Relaxed point defects in Sc5Ti4N7 (C2/m)

Each is one defect in a periodic cell, named by the atoms that it adds and removes. Nearby atoms may have rearranged, and its site needn't be the most stable one. Unless it was free, the lattice is the bulk crystal's, which may come from another functional.

O in place of one N atom (N34OSc25Ti20), relaxed in LDA:
80
Lattice="5.1611 7.7203 0.0078 5.1611 -7.7203 0.0078 -5.0528 0 -11.4826" pbc="T T T"
Sc -1.31 -3.085 -10.842
Sc 3.831 -1.563 -10.826
Sc -1.31 0 -10.843
Sc 3.831 1.563 -10.826
Sc -1.31 3.085 -10.842
N 2.457 -3.084 -10.082
N -2.715 -1.539 -10.092
N 2.466 0 -10.085
N -2.715 1.539 -10.092
N 2.457 3.084 -10.082
Sc 1.014 -4.631 -9.503
Sc 1.009 -1.543 -9.503
Sc -4.135 0 -9.481
Sc 1.009 1.543 -9.503
Sc 1.014 4.631 -9.503
N -0.446 -3.088 -8.838
N 4.718 -1.54 -8.838
N -0.446 0 -8.838
N 4.718 1.54 -8.838
N -0.446 3.088 -8.838
Ti 3.471 -3.088 -8.321
Ti -1.693 -1.543 -8.329
Ti 3.471 0 -8.323
Ti -1.693 1.543 -8.329
Ti 3.471 3.088 -8.321
Ti 0.166 -3.087 -6.882
Ti 5.328 -1.542 -6.875
Ti 0.166 0 -6.883
Ti 5.328 1.542 -6.875
Ti 0.166 3.087 -6.882
N 4.089 -3.089 -6.369
N -1.073 -1.544 -6.377
N 4.087 0 -6.368
N -1.073 1.544 -6.377
N 4.089 3.089 -6.369
Sc 2.635 -4.631 -5.733
Sc 2.635 -1.544 -5.733
Sc -2.526 0 -5.741
Sc 2.635 1.544 -5.733
Sc 2.635 4.631 -5.733
N 1.18 -3.089 -5.098
N 6.342 -1.544 -5.09
N 1.182 0 -5.099
N 6.342 1.544 -5.09
N 1.18 3.089 -5.098
Ti 5.104 -3.087 -4.585
Ti -0.058 -1.542 -4.592
Ti 5.103 0 -4.584
Ti -0.058 1.542 -4.592
Ti 5.104 3.087 -4.585
Ti 1.798 -3.088 -3.146
Ti 6.963 -1.543 -3.138
Ti 1.798 0 -3.144
Ti 6.963 1.543 -3.138
Ti 1.798 3.088 -3.146
N 5.716 -3.088 -2.629
N 0.551 -1.54 -2.629
N 5.715 0 -2.629
N 0.551 1.54 -2.629
N 5.716 3.088 -2.629
Sc 4.256 -4.631 -1.964
Sc 4.261 -1.543 -1.964
Sc 9.404 0 -1.985
Sc 4.261 1.543 -1.964
Sc 4.256 4.631 -1.964
N 2.812 -3.084 -1.385
N 7.985 -1.539 -1.375
N 2.803 0 -1.382
N 7.985 1.539 -1.375
N 2.812 3.084 -1.385
Sc 6.579 -3.085 -0.625
Sc 1.438 -1.563 -0.641
Sc 6.579 0 -0.624
Sc 1.438 1.563 -0.641
Sc 6.579 3.085 -0.625
N 5.161 -4.648 0.008
N 5.161 -1.546 0.008
O 0 0 0
N 5.161 1.546 0.008
N 5.161 4.648 0.008
